Relaxed crystal structures

Rb2Cd5Sn3 (I4/mmm), relaxed in r2SCAN:
{"group": "I4/mmm", "cell": {"a": 5.404, "c": 21.815}, "sites": [["Rb", "4e", 0, 0, 0.3104], ["Cd", "2a", 0, 0, 0], ["Cd", "8g", 0, 0.5, 0.0721], ["Sn", "2b", 0, 0, 0.5], ["Sn", "4e", 0, 0, 0.1331]]}

Ca5CdSn3 (P63/mcm), relaxed in r2SCAN:
{"group": "P6_3/mcm", "cell": {"a": 9.436, "c": 6.845}, "sites": [["Ca", "4d", "1/3", "2/3", 0], ["Ca", "6g", 0.2889, 0, 0.25], ["Sn", "6g", 0.6267, 0, 0.25], ["Cd", "2b", 0, 0, 0]]}

Ba5CdSn3 (P63/mcm), relaxed in r2SCAN:
{"group": "P6_3/mcm", "cell": {"a": 10.501, "c": 7.635}, "sites": [["Ba", "4d", "1/3", "2/3", 0], ["Ba", "6g", 0.2888, 0, 0.25], ["Sn", "6g", 0.6256, 0, 0.25], ["Cd", "2b", 0, 0, 0]]}

Sr5CdSn3 (P63/mcm), relaxed in r2SCAN:
{"group": "P6_3/mcm", "cell": {"a": 9.995, "c": 7.291}, "sites": [["Sr", "4d", "1/3", "2/3", 0], ["Sr", "6g", 0.2852, 0, 0.25], ["Sn", "6g", 0.6229, 0, 0.25], ["Cd", "2b", 0, 0, 0]]}

Rb4Sn (Im-3m), relaxed in r2SCAN:
{"group": "Im-3m", "cell": {"a": 8.888}, "sites": [["Sn", "2a", 0, 0, 0], ["Rb", "8c", 0.25, 0.25, 0.25]]}

Ca3CdSn2 (P-3m1), relaxed in r2SCAN:
{"group": "P-3m1", "cell": {"a": 5.388, "c": 6.664}, "sites": [["Cd", "1a", 0, 0, 0], ["Sn", "2d", "1/3", "2/3", 0.3024], ["Ca", "1b", 0, 0, 0.5], ["Ca", "2d", "1/3", "2/3", 0.8135]]}

Ba3CdSn2 (P-3m1), relaxed in r2SCAN:
{"group": "P-3m1", "cell": {"a": 5.987, "c": 7.352}, "sites": [["Cd", "1a", 0, 0, 0], ["Sn", "2d", "1/3", "2/3", 0.3008], ["Ba", "1b", 0, 0, 0.5], ["Ba", "2d", "1/3", "2/3", 0.8124]]}

Cs3RbSn (R-3m), relaxed in r2SCAN:
{"group": "R-3m", "cell": {"a": 13.358, "c": 7.696}, "sites": [["Sn", "3a", 0, 0, 0], ["Rb", "3b", 0, 0, 0.5], ["Cs", "9d", 0.5, 0, 0.5]]}

Rb3NaSn (R-3m), relaxed in r2SCAN:
{"group": "R-3m", "cell": {"a": 12.876, "c": 6.234}, "sites": [["Sn", "3a", 0, 0, 0], ["Na", "3b", 0, 0, 0.5], ["Rb", "9d", 0.5, 0, 0.5]]}

La2CdSn2 (P4/m), relaxed in PBEsol:
{"group": "P4/m", "cell": {"a": 7.889, "c": 4.613}, "sites": [["Cd", "1a", 0, 0, 0], ["Cd", "1d", 0.5, 0.5, 0.5], ["La", "4j", 0.3572, 0.1988, 0], ["Sn", "4k", 0.0967, 0.3315, 0.5]]}

Ca3CdSn2 (P4/mmm), relaxed in PBEsol:
{"group": "P4/mmm", "cell": {"a": 3.674, "c": 12.015}, "sites": [["Cd", "1a", 0, 0, 0], ["Sn", "2g", 0, 0, 0.325], ["Ca", "2h", 0.5, 0.5, 0.1602], ["Ca", "1d", 0.5, 0.5, 0.5]]}

Na6CdSn2 (P-62m), relaxed in r2SCAN:
{"group": "P-62m", "cell": {"a": 9.318, "c": 3.315}, "sites": [["Na", "3f", 0.303, 0, 0], ["Na", "3g", 0.6283, 0, 0.5], ["Cd", "1b", 0, 0, 0.5], ["Sn", "2c", "1/3", "2/3", 0]]}

La2Cd3Sn3 (R-3m), relaxed in PBEsol:
{"group": "R-3m", "cell": {"a": 6.64, "c": 16.083}, "sites": [["La", "3a", 0, 0, 0], ["La", "3b", 0, 0, 0.5], ["Sn", "9e", 0.5, 0, 0], ["Cd", "9d", 0.5, 0, 0.5]]}

Ca5CdSn3 (Cmcm), relaxed in r2SCAN:
{"group": "Cmcm", "cell": {"a": 16.563, "b": 9.399, "c": 6.904}, "sites": [["Sn", "4a", 0, 0, 0], ["Ca", "8e", 0.3255, 0, 0], ["Ca", "4c", 0, 0.2859, 0.25], ["Ca", "8g", 0.1408, 0.8544, 0.25], ["Cd", "4c", 0, 0.612, 0.25], ["Sn", "8g", 0.1874, 0.1887, 0.25]]}

Ca5CdSn3 (R-3m), relaxed in PBEsol:
{"group": "R-3m", "cell": {"a": 5.313, "c": 65.39}, "sites": [["Cd", "3a", 0, 0, 0], ["Cd", "3b", 0, 0, 0.5], ["Ca", "6c", 0, 0, 0.05], ["Sn", "6c", 0, 0, 0.0979], ["Ca", "6c", 0, 0, 0.1482], ["Sn", "6c", 0, 0, 0.1969], ["Ca", "6c", 0, 0, 0.2497], ["Sn", "6c", 0, 0, 0.3001], ["Ca", "6c", 0, 0, 0.3505], ["Ca", "6c", 0, 0, 0.4486]]}

Ca5CdSn3 (R-3m), relaxed in r2SCAN:
{"group": "R-3m", "cell": {"a": 5.372, "c": 66.339}, "sites": [["Ca", "6c", 0, 0, 0.048], ["Sn", "6c", 0, 0, 0.0964], ["Ca", "6c", 0, 0, 0.1488], ["Sn", "6c", 0, 0, 0.1976], ["Ca", "6c", 0, 0, 0.2494], ["Sn", "6c", 0, 0, 0.3007], ["Ca", "6c", 0, 0, 0.3497], ["Cd", "6c", 0, 0, 0.4026], ["Ca", "6c", 0, 0, 0.4516]]}
